Relaxed point defects in Sb2O5 (P42/mnm)

Each is one defect in a periodic cell, named by the atoms that it adds and removes. Nearby atoms may have rearranged, and its site needn't be the most stable one. Unless it was free, the lattice is the bulk crystal's, which may come from another functional.

One O vacancy (O79Sb32, charge +2), relaxed in r2SCAN:
111
Lattice="0 0 -12.2662 0 11.0987 -6.1331 11.0987 0 -6.1331" pbc="T T T"
O 11.05 8.911 -21.532
O 8.915 11.053 -21.534
O 10.03 6.819 -19.937
O 6.822 10.03 -19.938
O 11.086 2.233 -18.402
O 9.881 4.502 -18.4
Sb 8.753 6.242 -18.399
O 8.016 8.016 -18.399
Sb 6.243 8.754 -18.4
O 11.024 8.974 -18.399
O 4.503 9.883 -18.4
O 8.979 11.026 -18.401
O 2.229 11.082 -18.4
Sb 7.864 0.677 -16.872
O 8.595 2.463 -16.864
Sb 10.368 3.193 -16.87
O 7.793 5.535 -16.868
O 3.335 5.556 -16.85
O 10.03 6.819 -16.862
O 5.533 7.797 -16.869
Sb 0.677 7.861 -16.871
O 2.462 8.594 -16.863
O 6.823 10.03 -16.863
Sb 3.191 10.367 -16.869
O 5.559 3.33 -16.849
O 6.63 1.226 -15.287
Sb 4.876 2.338 -15.332
O 9.88 4.49 -15.344
Sb 2.341 4.876 -15.332
Sb 8.752 6.229 -15.328
O 1.229 6.629 -15.286
O 8.002 8.002 -15.32
Sb 6.23 8.753 -15.329
O 11.051 8.912 -15.266
O 4.49 9.882 -15.344
O 8.917 11.053 -15.268
O 3.109 3.108 -15.229
Sb 8.024 0.596 -13.825
O 4.288 1.084 -13.757
O 8.682 2.405 -13.801
Sb 10.44 3.211 -13.801
O 1.084 4.292 -13.759
O 7.785 5.517 -13.802
O 10.04 6.76 -13.8
O 5.515 7.788 -13.802
Sb 0.596 8.021 -13.824
O 2.404 8.681 -13.8
O 6.763 10.04 -13.801
Sb 3.209 10.438 -13.8
O 5.497 3.324 -13.729
O 3.331 5.494 -13.73
O 6.762 1.126 -12.267
Sb 5.14 2.136 -12.265
O 9.87 4.477 -12.267
Sb 2.141 5.139 -12.269
Sb 8.747 6.22 -12.266
O 1.128 6.76 -12.267
O 7.993 7.994 -12.266
Sb 6.22 8.749 -12.267
O 4.477 9.872 -12.267
O 4.287 1.083 -10.776
O 5.503 3.324 -10.806
O 1.086 4.29 -10.778
O 3.327 5.499 -10.806
Sb 8.023 0.596 -10.71
O 8.682 2.405 -10.734
Sb 10.439 3.211 -10.734
O 7.785 5.517 -10.73
O 10.04 6.759 -10.732
O 5.515 7.788 -10.731
Sb 0.596 8.021 -10.709
O 2.405 8.681 -10.733
O 6.762 10.041 -10.734
Sb 3.21 10.438 -10.732
O 3.112 3.11 -9.315
O 2.245 0.02 -9.217
O 6.63 1.225 -9.247
O 0.025 2.249 -9.219
Sb 4.877 2.337 -9.205
O 9.88 4.49 -9.19
Sb 2.34 4.876 -9.204
Sb 8.752 6.229 -9.203
O 1.228 6.629 -9.247
O 8.002 8.002 -9.212
Sb 6.23 8.753 -9.205
O 4.49 9.882 -9.19
Sb 7.864 0.677 -7.663
O 4.317 1.081 -7.68
O 8.595 2.462 -7.67
Sb 10.368 3.193 -7.667
O 5.559 3.33 -7.686
O 1.082 4.319 -7.681
O 7.793 5.535 -7.664
O 3.336 5.557 -7.687
O 5.533 7.797 -7.665
Sb 0.677 7.861 -7.662
O 2.462 8.593 -7.67
Sb 3.191 10.366 -7.665
O 2.245 0.045 -6.133
O 8.842 0.002 -6.135
O 6.583 1.235 -6.134
O 0.049 2.249 -6.134
Sb 4.878 2.359 -6.134
O 3.102 3.101 -6.136
Sb 2.363 4.878 -6.136
O 1.239 6.582 -6.134
O 0 8.838 -6.133
O 4.318 1.08 -4.588
O 1.082 4.32 -4.589
O 0.025 2.249 -3.051
O 2.246 0.022 -3.049

One O vacancy (O79Sb32, charge +1, atomic moments summing to 0.7 μB), loosely relaxed in r2SCAN:
111
Lattice="0 0 -12.2662 0 11.0987 -6.1331 11.0987 0 -6.1331" pbc="T T T"
O 11.071 8.883 -21.495
O 8.888 11.073 -21.496
O 10.038 6.794 -19.933
O 6.798 10.039 -19.935
O 9.878 4.496 -18.401
Sb 8.757 6.234 -18.399
O 8.008 8.008 -18.399
Sb 6.235 8.758 -18.4
O 11.058 8.9 -18.399
O 4.496 9.88 -18.401
O 8.905 11.061 -18.401
Sb 7.88 0.679 -16.871
O 8.624 2.458 -16.868
Sb 10.397 3.203 -16.867
O 5.556 3.322 -16.863
O 7.791 5.535 -16.866
O 3.327 5.553 -16.864
O 10.038 6.794 -16.865
O 5.534 7.795 -16.867
Sb 0.679 7.877 -16.871
O 2.458 8.622 -16.868
O 6.798 10.038 -16.867
Sb 3.201 10.396 -16.866
O 6.621 1.229 -15.314
Sb 4.869 2.338 -15.339
O 9.874 4.49 -15.336
Sb 2.341 4.869 -15.34
Sb 8.755 6.23 -15.33
O 1.232 6.619 -15.314
O 8.004 8.004 -15.331
Sb 6.23 8.757 -15.331
O 11.071 8.883 -15.304
O 4.49 9.876 -15.336
O 8.888 11.073 -15.306
O 3.1 3.099 -15.247
Sb 7.947 0.645 -13.813
O 4.294 1.079 -13.794
O 8.655 2.435 -13.798
Sb 10.424 3.21 -13.8
O 5.547 3.341 -13.794
O 1.08 4.296 -13.796
O 3.346 5.545 -13.796
O 7.784 5.531 -13.8
O 10.039 6.772 -13.799
O 5.529 7.788 -13.801
Sb 0.645 7.944 -13.811
O 2.434 8.654 -13.797
O 6.775 10.04 -13.801
Sb 3.208 10.423 -13.799
O 2.238 0.009 -12.267
O 6.662 1.205 -12.267
O 0.013 2.241 -12.268
Sb 5.001 2.276 -12.266
O 9.866 4.484 -12.267
Sb 2.279 5 -12.268
Sb 8.753 6.227 -12.266
O 1.207 6.661 -12.267
O 8 8.001 -12.266
Sb 6.227 8.755 -12.267
O 11.092 8.854 -12.267
O 4.484 9.868 -12.267
O 8.858 11.094 -12.268
Sb 7.947 0.645 -10.723
O 4.292 1.079 -10.739
O 8.655 2.435 -10.738
Sb 10.424 3.21 -10.735
O 5.549 3.341 -10.739
O 1.081 4.294 -10.741
O 3.346 5.544 -10.741
O 7.784 5.532 -10.731
O 10.039 6.772 -10.733
O 5.53 7.787 -10.732
Sb 0.645 7.944 -10.721
O 2.434 8.654 -10.737
O 6.775 10.04 -10.734
Sb 3.208 10.423 -10.734
O 3.101 3.099 -9.29
O 2.235 0.008 -9.204
O 6.621 1.228 -9.22
O 0.012 2.238 -9.206
Sb 4.869 2.338 -9.196
O 9.873 4.49 -9.198
Sb 2.341 4.868 -9.197
Sb 8.755 6.23 -9.201
O 1.232 6.619 -9.22
O 8.005 8.005 -9.2
Sb 6.231 8.757 -9.203
O 4.49 9.875 -9.198
Sb 7.881 0.679 -7.664
O 4.314 1.069 -7.67
O 8.624 2.458 -7.666
Sb 10.397 3.203 -7.669
O 5.556 3.322 -7.673
O 1.071 4.316 -7.672
O 7.791 5.536 -7.665
O 3.327 5.553 -7.674
O 5.534 7.794 -7.666
Sb 0.679 7.877 -7.663
O 2.458 8.623 -7.666
Sb 3.202 10.395 -7.668
O 2.237 0.021 -6.133
O 6.599 1.233 -6.134
O 0.025 2.241 -6.135
Sb 4.871 2.347 -6.134
O 3.095 3.094 -6.135
Sb 2.35 4.87 -6.135
O 1.236 6.597 -6.135
O 4.314 1.07 -4.597
O 1.071 4.316 -4.599
O 2.236 0.009 -3.062
O 0.012 2.238 -3.064

One interstitial Sb atom (O80Sb33, charge +5), loosely relaxed in r2SCAN:
113
Lattice="0 0 -12.2662 0 11.0987 -6.1331 11.0987 0 -6.1331" pbc="T T T"
O 11.018 8.854 -21.502
O 9.984 6.753 -19.947
O 6.797 9.96 -19.938
O 9.888 4.451 -18.401
Sb 8.738 6.165 -18.4
O 7.949 7.922 -18.4
Sb 6.177 8.666 -18.402
O 10.983 8.878 -18.401
O 4.518 9.898 -18.402
Sb 7.934 0.653 -16.879
Sb 10.444 3.165 -16.878
O 5.666 3.34 -16.872
O 7.751 5.433 -16.869
O 9.985 6.753 -16.854
Sb 0.689 7.883 -16.858
O 2.438 8.659 -16.935
O 6.796 9.96 -16.867
Sb 3.21 10.408 -16.859
O 8.663 2.435 -16.832
O 3.356 5.616 -16.849
O 5.478 7.745 -16.847
Sb 4.966 2.358 -15.372
Sb 8.738 6.133 -15.371
O 8.925 0.025 -15.309
O 6.665 1.258 -15.3
O 11.075 2.176 -15.309
O 9.836 4.433 -15.3
Sb 2.39 4.938 -15.314
O 1.208 6.627 -15.334
Sb 6.158 8.71 -15.313
O 11.019 8.855 -15.299
O 4.468 9.892 -15.336
O 3.271 3.203 -15.163
O 7.891 7.826 -15.159
Sb 7.871 0.561 -13.807
O 4.393 1.11 -13.838
Sb 10.536 3.229 -13.807
O 1.055 4.322 -13.84
O 3.3 5.633 -13.759
O 9.985 6.702 -13.835
O 5.461 7.803 -13.758
Sb 0.617 7.938 -13.801
O 2.381 8.716 -13.814
O 6.776 10.044 -13.841
Sb 3.156 10.481 -13.802
O 8.544 2.553 -13.642
O 5.748 3.342 -13.578
O 7.752 5.35 -13.574
O 8.908 0.013 -12.27
O 2.356 0.138 -12.269
O 6.671 1.318 -12.269
O 0.046 2.192 -12.269
O 11.088 2.194 -12.269
Sb 4.632 2.278 -12.27
O 2.973 3.133 -12.269
Sb 7.45 3.649 -12.268
O 9.773 4.425 -12.268
Sb 2.267 4.953 -12.27
Sb 8.814 6.47 -12.267
O 1.152 6.65 -12.269
O 7.963 8.129 -12.268
O 10.957 8.737 -12.268
Sb 6.141 8.835 -12.269
O 4.445 9.949 -12.269
O 8.908 11.054 -12.27
O 5.748 3.342 -10.962
O 7.749 5.351 -10.96
O 8.544 2.554 -10.896
O 3.299 5.632 -10.779
O 5.463 7.801 -10.78
Sb 7.87 0.561 -10.732
O 4.392 1.111 -10.701
Sb 10.537 3.229 -10.73
O 1.055 4.322 -10.698
O 9.986 6.702 -10.7
Sb 0.617 7.938 -10.734
O 2.381 8.716 -10.723
O 6.776 10.044 -10.698
Sb 3.157 10.482 -10.736
O 3.271 3.203 -9.375
O 7.894 7.827 -9.377
O 8.924 0.025 -9.23
O 2.237 0.075 -9.237
O 6.665 1.258 -9.238
O 11.075 2.175 -9.229
Sb 4.965 2.358 -9.168
O 9.837 4.432 -9.236
Sb 2.389 4.937 -9.224
Sb 8.738 6.132 -9.166
O 1.208 6.627 -9.202
Sb 6.159 8.71 -9.224
O 4.469 9.891 -9.204
Sb 7.933 0.654 -7.659
O 4.341 1.112 -7.683
O 8.663 2.435 -7.705
Sb 10.445 3.165 -7.659
O 5.666 3.342 -7.668
O 1.137 4.303 -7.671
O 7.753 5.434 -7.666
O 3.356 5.616 -7.69
O 5.479 7.745 -7.69
Sb 0.689 7.883 -7.677
Sb 3.211 10.407 -7.679
O 2.438 8.658 -7.603
O 2.214 0.112 -6.136
O 6.647 1.207 -6.136
Sb 4.932 2.357 -6.137
O 3.176 3.147 -6.137
Sb 2.433 4.919 -6.137
O 1.202 6.578 -6.135
O 4.342 1.112 -4.589
O 1.138 4.303 -4.602
O 2.239 0.076 -3.034

One interstitial Sb atom (O80Sb33, charge +3), loosely relaxed in r2SCAN:
113
Lattice="0 0 -12.2662 0 11.0987 -6.1331 11.0987 0 -6.1331" pbc="T T T"
O 10.034 6.782 -19.938
O 6.779 10.012 -19.927
O 11.072 2.223 -18.403
O 9.854 4.49 -18.402
Sb 8.755 6.224 -18.4
O 8.003 7.997 -18.399
Sb 6.211 8.698 -18.401
O 11.077 8.872 -18.4
O 4.52 9.858 -18.402
O 2.282 11.089 -18.402
Sb 7.892 0.703 -16.874
Sb 10.396 3.207 -16.875
O 5.564 3.316 -16.858
O 7.776 5.533 -16.857
O 10.035 6.782 -16.863
Sb 0.745 7.879 -16.857
O 2.53 8.568 -16.899
O 6.78 10.013 -16.878
Sb 3.215 10.354 -16.859
O 8.609 2.49 -16.827
O 3.347 5.553 -16.847
O 5.542 7.754 -16.847
Sb 4.853 2.324 -15.354
Sb 8.771 6.241 -15.355
O 0.024 8.867 -15.351
O 2.224 11.071 -15.353
O 8.896 0.046 -15.332
O 6.616 1.261 -15.305
O 11.058 2.205 -15.332
O 3.094 3.087 -15.282
O 9.835 4.481 -15.304
Sb 2.356 4.876 -15.322
O 1.244 6.602 -15.326
O 8.006 7.999 -15.274
Sb 6.219 8.743 -15.32
O 4.492 9.856 -15.326
Sb 7.865 0.606 -13.816
O 4.306 1.016 -13.826
Sb 10.494 3.232 -13.815
O 1.021 4.325 -13.828
O 3.315 5.522 -13.768
O 10.081 6.787 -13.825
O 5.572 7.786 -13.766
Sb 0.682 7.905 -13.798
O 2.466 8.629 -13.797
O 6.772 10.078 -13.828
Sb 3.186 10.414 -13.799
O 8.588 2.512 -13.696
O 5.499 3.258 -13.707
O 7.838 5.602 -13.699
O 8.874 0.024 -12.271
O 6.635 1.347 -12.269
Sb 4.591 2.221 -12.268
O 11.08 2.227 -12.27
O 2.894 3.035 -12.271
Sb 7.424 3.69 -12.281
O 9.74 4.458 -12.27
Sb 2.268 4.877 -12.27
Sb 8.877 6.52 -12.264
O 1.203 6.613 -12.268
O 8.061 8.215 -12.27
Sb 6.216 8.835 -12.268
O 4.48 9.897 -12.269
O 8.591 2.508 -10.848
O 5.493 3.257 -10.83
O 3.317 5.522 -10.772
O 7.836 5.609 -10.833
O 5.573 7.785 -10.771
Sb 7.865 0.609 -10.725
O 4.304 1.015 -10.71
Sb 10.491 3.231 -10.723
O 1.022 4.325 -10.711
O 10.084 6.789 -10.708
Sb 0.681 7.905 -10.737
O 2.466 8.629 -10.738
O 6.773 10.077 -10.71
Sb 3.186 10.414 -10.738
O 3.093 3.088 -9.254
O 8.009 8.002 -9.256
O 8.895 0.043 -9.21
O 6.616 1.262 -9.233
O 11.057 2.204 -9.208
Sb 4.853 2.325 -9.181
O 9.833 4.48 -9.233
Sb 2.358 4.877 -9.218
Sb 8.77 6.242 -9.182
O 1.243 6.602 -9.21
Sb 6.22 8.741 -9.217
O 0.022 8.866 -9.182
O 4.494 9.855 -9.212
O 2.226 11.073 -9.183
Sb 7.892 0.703 -7.666
O 4.31 1.061 -7.673
O 8.608 2.49 -7.711
Sb 10.396 3.206 -7.665
O 5.564 3.316 -7.678
O 1.085 4.323 -7.66
O 7.777 5.535 -7.678
O 3.347 5.554 -7.692
O 5.542 7.754 -7.69
Sb 0.745 7.879 -7.677
Sb 3.216 10.354 -7.678
O 2.53 8.568 -7.639
O 2.218 0.016 -6.135
O 8.876 0.029 -6.137
O 6.607 1.241 -6.136
Sb 4.872 2.339 -6.135
O 3.099 3.093 -6.136
Sb 2.403 4.886 -6.136
O 1.243 6.578 -6.135
O 0.001 8.806 -6.134
O 4.31 1.061 -4.597
O 1.084 4.322 -4.614

One interstitial Sb atom (O80Sb33, charge +4, atomic moments summing to 0.9 μB), loosely relaxed in r2SCAN:
113
Lattice="0 0 -12.2662 0 11.0987 -6.1331 11.0987 0 -6.1331" pbc="T T T"
O 11.074 8.863 -21.494
O 10.01 6.769 -19.945
O 6.783 9.987 -19.931
O 9.868 4.471 -18.402
Sb 8.747 6.198 -18.402
O 7.975 7.963 -18.401
Sb 6.191 8.679 -18.402
O 11.029 8.875 -18.4
O 4.518 9.875 -18.402
Sb 7.91 0.68 -16.877
Sb 10.418 3.188 -16.877
O 5.613 3.328 -16.864
O 7.766 5.488 -16.863
O 10.009 6.768 -16.857
Sb 0.719 7.882 -16.857
O 2.489 8.608 -16.911
O 6.783 9.987 -16.874
Sb 3.213 10.379 -16.858
O 8.635 2.463 -16.827
O 3.353 5.583 -16.847
O 5.511 7.748 -16.845
Sb 4.91 2.345 -15.358
Sb 8.75 6.187 -15.356
O 8.911 0.033 -15.324
O 6.641 1.259 -15.301
O 11.07 2.19 -15.325
O 9.836 4.457 -15.301
Sb 2.373 4.906 -15.317
O 1.229 6.615 -15.329
Sb 6.189 8.726 -15.315
O 11.074 8.864 -15.307
O 4.481 9.872 -15.329
O 3.172 3.137 -15.232
O 7.956 7.924 -15.228
Sb 7.869 0.577 -13.815
O 4.343 1.058 -13.83
Sb 10.521 3.229 -13.816
O 1.035 4.326 -13.835
O 3.312 5.569 -13.763
O 10.04 6.751 -13.828
O 5.525 7.79 -13.76
Sb 0.648 7.922 -13.799
O 2.423 8.673 -13.803
O 6.772 10.064 -13.834
Sb 3.171 10.449 -13.8
O 8.577 2.521 -13.674
O 5.599 3.295 -13.658
O 7.8 5.498 -13.652
O 8.887 0.014 -12.27
O 2.31 0.052 -12.268
O 6.664 1.353 -12.269
O 0.006 2.208 -12.27
Sb 4.601 2.25 -12.268
O 11.088 2.214 -12.27
O 2.922 3.079 -12.269
Sb 7.463 3.642 -12.269
O 9.737 4.431 -12.268
Sb 2.264 4.914 -12.271
Sb 8.847 6.504 -12.267
O 1.179 6.633 -12.268
O 8.018 8.182 -12.269
Sb 6.181 8.837 -12.269
O 11.042 8.781 -12.268
O 4.462 9.921 -12.269
O 8.892 11.094 -12.269
O 8.578 2.52 -10.864
O 5.601 3.295 -10.881
O 7.799 5.502 -10.881
O 3.311 5.568 -10.778
O 5.526 7.789 -10.777
Sb 7.869 0.577 -10.724
O 4.342 1.057 -10.708
Sb 10.521 3.228 -10.722
O 1.035 4.326 -10.706
O 10.04 6.752 -10.706
Sb 0.648 7.922 -10.735
O 2.423 8.673 -10.732
O 6.772 10.064 -10.704
Sb 3.171 10.448 -10.736
O 3.173 3.138 -9.306
O 7.958 7.925 -9.308
O 2.228 0.019 -9.228
O 8.911 0.031 -9.216
O 6.641 1.259 -9.237
O 11.069 2.188 -9.215
Sb 4.91 2.345 -9.181
O 9.835 4.456 -9.237
Sb 2.373 4.906 -9.223
Sb 8.75 6.187 -9.178
O 1.228 6.614 -9.208
Sb 6.189 8.726 -9.222
O 4.481 9.871 -9.208
Sb 7.911 0.68 -7.662
O 4.325 1.087 -7.68
O 8.635 2.463 -7.712
Sb 10.418 3.188 -7.662
O 5.612 3.327 -7.673
O 1.11 4.316 -7.664
O 7.765 5.487 -7.673
O 3.353 5.584 -7.693
O 5.512 7.748 -7.692
Sb 0.719 7.882 -7.679
Sb 3.213 10.379 -7.679
O 2.489 8.608 -7.626
O 2.216 0.065 -6.135
O 6.626 1.226 -6.136
Sb 4.899 2.348 -6.135
O 3.134 3.121 -6.136
Sb 2.421 4.905 -6.137
O 1.225 6.579 -6.135
O 4.325 1.086 -4.591
O 1.109 4.316 -4.609
O 2.229 0.021 -3.042

O in place of one Sb atom (O81Sb31, charge +1), loosely relaxed in r2SCAN:
112
Lattice="0 0 -12.2662 0 11.0987 -6.1331 11.0987 0 -6.1331" pbc="T T T"
O 8.871 11.07 -21.475
O 10.014 6.801 -19.929
O 6.779 10.039 -19.931
O 11.079 2.237 -18.398
O 9.807 4.477 -18.399
Sb 8.737 6.226 -18.398
O 7.989 8.005 -18.399
Sb 6.219 8.758 -18.401
O 11.049 8.97 -18.398
O 4.493 9.894 -18.402
O 8.875 11.071 -18.402
Sb 7.894 0.669 -16.869
O 8.65 2.442 -16.884
Sb 10.417 3.234 -16.853
O 5.573 3.332 -16.867
O 7.754 5.559 -16.858
O 10.012 6.8 -16.866
O 5.519 7.796 -16.864
Sb 0.726 7.867 -16.85
O 2.478 8.66 -16.866
O 6.779 10.039 -16.871
Sb 3.215 10.444 -16.871
O 3.266 5.483 -16.775
O 6.616 1.222 -15.331
O 11.042 2.204 -15.313
Sb 4.896 2.35 -15.334
O 3.108 3.078 -15.283
O 9.787 4.48 -15.308
Sb 8.742 6.249 -15.333
O 1.312 6.617 -15.273
O 7.997 8.026 -15.323
O 0.003 8.836 -15.331
Sb 6.219 8.771 -15.334
O 4.495 9.906 -15.341
O 8.87 11.069 -15.328
Sb 2.237 4.786 -15.23
O 0.958 4.307 -13.871
Sb 7.906 0.657 -13.805
O 4.315 1.114 -13.775
O 8.611 2.446 -13.799
Sb 10.383 3.209 -13.791
O 5.604 3.348 -13.816
O 7.77 5.59 -13.785
O 10.063 6.778 -13.808
O 5.518 7.794 -13.805
Sb 0.671 7.909 -13.753
O 2.439 8.701 -13.819
O 6.771 10.041 -13.798
Sb 3.214 10.457 -13.804
O 3.424 5.346 -13.446
O 2.236 0.035 -12.27
O 6.629 1.219 -12.268
O 11.062 2.221 -12.266
Sb 4.971 2.373 -12.268
O 3.1 3.206 -12.273
O 9.827 4.492 -12.266
O 2.851 4.695 -12.267
Sb 8.773 6.262 -12.263
O 1.232 6.718 -12.264
O 8.007 8.031 -12.265
Sb 6.217 8.76 -12.267
O 4.486 9.886 -12.268
O 8.866 11.074 -12.268
O 3.427 5.338 -11.105
O 4.315 1.114 -10.763
Sb 0.667 7.907 -10.778
Sb 7.906 0.657 -10.732
O 8.612 2.447 -10.75
Sb 10.384 3.209 -10.74
O 5.604 3.349 -10.722
O 0.956 4.31 -10.66
O 7.771 5.59 -10.742
O 10.064 6.778 -10.722
O 5.517 7.794 -10.729
O 2.441 8.696 -10.696
O 6.771 10.041 -10.737
Sb 3.217 10.456 -10.736
O 3.109 3.08 -9.261
Sb 2.232 4.785 -9.299
O 1.309 6.615 -9.258
O 2.245 0.051 -9.211
O 6.616 1.222 -9.205
O 11.04 2.199 -9.217
Sb 4.897 2.35 -9.204
O 9.789 4.48 -9.223
Sb 8.744 6.248 -9.195
O 7.999 8.026 -9.208
O 0.003 8.837 -9.201
Sb 6.221 8.771 -9.201
O 4.497 9.906 -9.197
O 3.263 5.483 -7.758
Sb 7.894 0.668 -7.667
O 4.331 1.085 -7.673
O 8.65 2.441 -7.666
Sb 10.417 3.234 -7.677
O 5.574 3.332 -7.673
O 1.029 4.287 -7.661
O 7.754 5.559 -7.671
O 5.519 7.796 -7.672
Sb 0.725 7.867 -7.682
O 2.479 8.658 -7.664
Sb 3.217 10.442 -7.667
O 2.246 0.055 -6.135
O 6.617 1.231 -6.135
Sb 4.896 2.352 -6.137
O 3.11 3.082 -6.139
Sb 2.332 4.836 -6.132
O 1.289 6.594 -6.133
O 0.03 8.82 -6.133
O 4.331 1.085 -4.599
O 1.03 4.286 -4.605
O 2.245 0.048 -3.062

O in place of one Sb atom (O81Sb31, charge -1), loosely relaxed in r2SCAN:
112
Lattice="0 0 -12.2662 0 11.0987 -6.1331 11.0987 0 -6.1331" pbc="T T T"
O 8.863 11.093 -21.468
O 10.014 6.801 -19.943
O 6.788 10.047 -19.93
O 11.045 2.207 -18.4
O 9.812 4.477 -18.399
Sb 8.769 6.224 -18.399
O 8.013 8.012 -18.398
Sb 6.248 8.757 -18.4
O 11.075 9 -18.398
O 4.512 9.883 -18.401
O 8.861 11.091 -18.402
Sb 7.903 0.706 -16.869
O 8.628 2.479 -16.857
Sb 10.431 3.225 -16.862
O 5.553 3.325 -16.869
O 7.751 5.582 -16.863
O 10.015 6.801 -16.854
O 5.542 7.802 -16.86
O 2.504 8.638 -16.876
O 6.789 10.047 -16.871
Sb 3.228 10.422 -16.869
O 3.255 5.46 -16.776
Sb 0.737 7.86 -16.842
O 6.603 1.226 -15.334
O 11.01 2.193 -15.302
Sb 4.878 2.344 -15.335
O 3.096 3.063 -15.28
O 9.779 4.481 -15.302
Sb 8.755 6.249 -15.338
O 1.317 6.618 -15.279
O 8.017 8.038 -15.321
O 0.031 8.838 -15.324
Sb 6.245 8.781 -15.331
O 4.513 9.898 -15.339
O 8.863 11.092 -15.334
Sb 2.21 4.772 -15.231
O 0.946 4.308 -13.887
Sb 7.892 0.681 -13.802
O 4.321 1.087 -13.783
O 8.571 2.474 -13.778
Sb 10.356 3.215 -13.795
O 5.586 3.334 -13.815
O 7.766 5.619 -13.785
O 10.07 6.784 -13.806
O 5.545 7.808 -13.799
O 2.475 8.674 -13.823
O 6.788 10.062 -13.8
Sb 3.214 10.431 -13.801
Sb 0.688 7.904 -13.734
O 3.422 5.333 -13.44
O 2.253 0.017 -12.267
O 6.602 1.218 -12.267
O 11.025 2.222 -12.267
Sb 4.93 2.366 -12.268
O 3.078 3.135 -12.273
O 9.818 4.503 -12.266
O 2.832 4.728 -12.269
Sb 8.78 6.278 -12.265
O 1.181 6.708 -12.267
O 8.033 8.059 -12.266
Sb 6.245 8.784 -12.267
O 4.507 9.894 -12.268
O 8.864 11.097 -12.268
O 3.426 5.33 -11.12
O 4.32 1.088 -10.752
O 8.573 2.474 -10.758
Sb 0.688 7.904 -10.798
Sb 7.894 0.682 -10.734
Sb 10.358 3.216 -10.738
O 5.586 3.335 -10.722
O 7.765 5.62 -10.745
O 10.069 6.784 -10.724
O 5.544 7.808 -10.735
O 2.476 8.674 -10.711
O 6.787 10.062 -10.735
Sb 3.214 10.431 -10.734
O 0.949 4.308 -10.649
O 3.098 3.066 -9.264
Sb 2.206 4.771 -9.297
O 1.318 6.618 -9.255
O 2.254 0.029 -9.213
O 6.603 1.227 -9.201
O 11.008 2.191 -9.232
Sb 4.879 2.344 -9.202
O 9.776 4.48 -9.231
Sb 8.754 6.249 -9.192
O 8.017 8.038 -9.21
O 0.032 8.838 -9.208
Sb 6.245 8.78 -9.203
O 4.512 9.898 -9.197
O 3.254 5.46 -7.757
Sb 7.903 0.706 -7.667
O 4.324 1.071 -7.673
O 8.628 2.479 -7.676
Sb 10.43 3.225 -7.673
O 5.553 3.326 -7.668
O 1.016 4.275 -7.654
O 7.75 5.581 -7.666
O 5.542 7.802 -7.674
Sb 0.738 7.86 -7.689
O 2.504 8.638 -7.658
Sb 3.229 10.422 -7.666
O 2.255 0.044 -6.134
O 6.609 1.241 -6.135
Sb 4.876 2.339 -6.135
O 3.089 3.059 -6.137
Sb 2.321 4.824 -6.133
O 1.286 6.588 -6.133
O 0.057 8.82 -6.133
O 4.325 1.07 -4.597
O 1.017 4.277 -4.614
O 2.255 0.029 -3.054

O in place of one Sb atom (O81Sb31, charge -3), loosely relaxed in r2SCAN:
112
Lattice="0 0 -12.2662 0 11.0987 -6.1331 11.0987 0 -6.1331" pbc="T T T"
O 8.839 11.096 -21.461
O 9.99 6.791 -19.957
O 6.773 10.04 -19.927
O 11.077 2.207 -18.407
O 9.826 4.478 -18.412
Sb 8.762 6.21 -18.415
O 7.987 7.995 -18.407
Sb 6.227 8.755 -18.395
O 11.086 8.95 -18.425
O 4.494 9.884 -18.398
O 8.839 11.089 -18.402
Sb 7.882 0.723 -16.861
O 8.645 2.479 -16.866
Sb 10.454 3.231 -16.879
O 5.548 3.308 -16.869
O 3.247 5.478 -16.925
O 7.736 5.567 -16.885
O 9.992 6.792 -16.868
O 5.522 7.803 -16.859
Sb 0.692 7.872 -16.864
O 2.462 8.662 -16.899
O 6.779 10.044 -16.866
Sb 3.209 10.429 -16.862
O 3.042 3.004 -15.371
Sb 8.731 6.235 -15.352
O 1.21 6.629 -15.364
O 6.578 1.23 -15.33
O 10.988 2.179 -15.313
Sb 4.829 2.372 -15.321
O 9.759 4.474 -15.318
O 7.989 8.022 -15.338
Sb 6.221 8.775 -15.324
O 0.009 8.861 -15.326
O 4.495 9.891 -15.338
O 8.861 11.085 -15.333
Sb 2.395 4.872 -15.208
O 3.657 5.63 -14.127
O 1.006 4.316 -13.937
Sb 7.861 0.686 -13.798
O 4.282 1.104 -13.76
O 8.552 2.472 -13.789
Sb 10.339 3.209 -13.81
O 5.615 3.31 -13.811
O 7.734 5.601 -13.804
O 10.019 6.79 -13.823
O 5.534 7.819 -13.787
Sb 0.707 7.852 -13.775
O 2.473 8.669 -13.834
O 6.792 10.066 -13.798
Sb 3.2 10.422 -13.795
O 2.233 0.034 -12.258
O 6.588 1.212 -12.257
O 11.002 2.204 -12.29
O 9.788 4.492 -12.283
Sb 8.744 6.259 -12.28
O 1.195 6.672 -12.28
O 8.007 8.045 -12.27
Sb 6.233 8.793 -12.265
O 4.491 9.886 -12.26
O 8.853 11.095 -12.252
Sb 4.927 2.404 -12.24
O 3.217 3.44 -12.06
O 3.493 4.841 -11.94
O 8.598 2.467 -10.767
O 7.731 5.6 -10.757
O 10.008 6.798 -10.752
Sb 0.699 7.861 -10.81
Sb 7.884 0.692 -10.723
O 4.309 1.072 -10.736
Sb 10.393 3.22 -10.745
O 5.663 3.278 -10.664
O 5.53 7.815 -10.736
O 2.473 8.668 -10.709
O 6.78 10.062 -10.727
Sb 3.204 10.427 -10.727
O 0.966 4.301 -10.643
O 3.668 5.284 -10.528
O 11.01 2.165 -9.251
Sb 2.244 4.739 -9.283
O 2.234 0.023 -9.2
O 6.607 1.224 -9.18
Sb 4.841 2.336 -9.181
O 9.769 4.475 -9.246
Sb 8.738 6.225 -9.21
O 1.269 6.605 -9.236
O 7.987 8.014 -9.206
O 0.018 8.833 -9.239
Sb 6.224 8.773 -9.2
O 4.498 9.897 -9.184
O 3.03 2.952 -9.142
Sb 7.916 0.725 -7.662
O 4.345 1.027 -7.654
O 8.695 2.473 -7.671
Sb 10.514 3.244 -7.693
O 0.975 4.262 -7.664
O 3.219 5.437 -7.72
O 7.735 5.565 -7.677
O 5.52 7.8 -7.668
Sb 0.71 7.854 -7.705
O 2.471 8.661 -7.661
Sb 3.208 10.437 -7.658
O 5.541 3.304 -7.648
O 3.048 3.007 -6.154
O 1.214 6.599 -6.162
O 0.016 8.842 -6.16
O 2.237 0.03 -6.127
O 6.613 1.254 -6.131
Sb 4.837 2.33 -6.122
Sb 2.272 4.794 -6.143
O 4.336 1.04 -4.592
O 1.004 4.281 -4.631
O 2.235 0.025 -3.056
